Relaxed structures: CdSe0.25Te0.75/Hg0.4375Cd0.5Mg0.0625Te on CdTe(001)

Each layer is strained to the substrate's lattice, and an alloy is one quasirandom cell.

Bulk Hg0.4375Cd0.5Mg0.0625Te, strained in its (001) plane (8 Cd, 7 Hg, 1 Mg and 16 Te atoms), relaxed in r2SCAN+rVV10:
32
Lattice="9.232 0 0 0 9.232 0 0 0 13.0511" pbc="T T T"
Cd 4.615 0 0.814
Cd 0 4.616 0.818
Cd 4.617 4.618 0.813
Hg 9.231 9.23 0.821
Te 2.309 4.625 2.441
Te 6.924 4.614 2.446
Te 2.311 9.23 2.454
Te 6.917 9.23 2.457
Hg 2.304 2.313 4.085
Cd 6.933 2.308 4.082
Cd 2.301 6.924 4.086
Cd 6.931 6.921 4.083
Te 4.623 2.312 5.711
Te 9.228 2.338 5.731
Te -0.001 6.893 5.725
Te 4.616 6.916 5.704
Hg 0 0 7.336
Cd 4.618 4.616 7.349
Mg 9.229 4.62 7.345
Hg 4.618 9.23 7.34
Te 2.286 4.615 8.943
Te 6.948 4.622 8.948
Te 2.309 0 8.97
Te 6.924 9.229 8.977
Hg 2.307 2.313 10.598
Hg 6.926 2.314 10.601
Hg 2.306 6.918 10.596
Cd 6.922 6.916 10.599
Te 0.002 2.31 12.24
Te 4.615 2.309 12.238
Te 4.619 6.924 12.234
Te 9.227 6.919 12.234

A superlattice of the two layers (38 Cd, 9 Hg, 1 Mg, 6 Se and 42 Te atoms), relaxed in r2SCAN:
96
Lattice="9.232 0 0 0 9.232 0 0 0 38.4005" pbc="T T T"
Cd 0.011 4.612 0.694
Cd 4.605 4.591 0.746
Cd 0.103 0.008 0.791
Cd 4.513 0.028 0.837
Se 2.287 0.02 2.347
Te 6.944 0.018 2.32
Te 6.946 4.598 2.33
Te 2.286 4.604 2.35
Cd 2.297 7.023 3.839
Cd 2.212 2.221 3.899
Cd 6.933 6.931 3.915
Cd 7.028 2.301 3.974
Te 4.601 2.293 5.433
Se 0.022 2.294 5.458
Te 0.019 6.938 5.513
Te 4.596 6.939 5.493
Cd 9.23 0.115 7.019
Cd 0.007 4.502 6.995
Cd 4.619 0.028 7.099
Cd 4.609 4.588 7.069
Te 2.288 0.06 8.672
Te 6.945 0.059 8.679
Te 2.288 4.556 8.665
Te 6.942 4.56 8.672
Cd 2.302 6.922 10.186
Cd 6.929 6.93 10.217
Cd 2.311 2.311 10.379
Cd 6.92 2.302 10.399
Se 0.013 2.287 11.788
Se 4.601 2.288 11.795
Te 0.015 6.942 11.82
Te 4.6 6.942 11.827
Cd 0.09 0.106 13.342
Cd 0.006 4.509 13.262
Cd 4.605 4.5 13.292
Cd 4.522 0.117 13.367
Se 2.292 0.072 14.872
Te 6.935 0.07 14.867
Te 6.936 4.548 14.886
Te 2.291 4.56 14.9
Cd 2.308 7.035 16.303
Cd 6.918 6.934 16.388
Cd 2.194 2.213 16.498
Cd 7.039 2.296 16.595
Te 4.591 2.288 18.028
Te 0.022 6.928 17.971
Te 4.588 6.947 17.986
Se 0.027 2.282 18.065
Cd 0.02 4.536 19.522
Hg 0.001 0.018 19.598
Cd 4.595 4.623 19.601
Cd 4.614 9.227 19.648
Te 6.936 0.009 21.246
Te 2.284 4.618 21.215
Te 6.947 4.608 21.175
Te 2.294 0.01 21.253
Cd 6.951 6.906 22.836
Hg 2.301 2.324 22.877
Cd 6.941 2.328 22.852
Cd 2.279 6.92 22.857
Te 4.62 6.913 24.448
Te 4.63 2.321 24.482
Te 9.224 2.346 24.517
Te 9.226 6.882 24.513
Hg 9.23 0 26.108
Mg 0.001 4.616 26.129
Cd 4.621 4.626 26.118
Hg 4.619 9.225 26.096
Te 2.313 0 27.739
Te 2.288 4.614 27.71
Te 6.951 4.622 27.715
Te 6.921 9.231 27.745
Hg 2.306 2.315 29.371
Hg 6.928 2.315 29.371
Hg 2.303 6.915 29.365
Cd 6.923 6.916 29.362
Te 4.619 2.32 31.007
Te 9.231 2.316 31.02
Te 4.622 6.916 30.995
Te 9.222 6.912 31.002
Cd 4.63 4.622 32.645
Cd 4.618 9.23 32.611
Hg 9.228 9.225 32.637
Cd 9.218 4.621 32.659
Te 2.321 9.212 34.249
Te 2.314 4.638 34.258
Te 6.918 4.628 34.312
Te 6.908 9.217 34.266
Hg 2.315 2.307 35.853
Cd 6.921 2.284 35.898
Cd 2.326 6.926 35.917
Cd 6.908 6.945 35.951
Te 0.016 2.28 37.508
Te 4.603 2.282 37.528
Te 0.019 6.955 37.529
Te 4.598 6.951 37.588
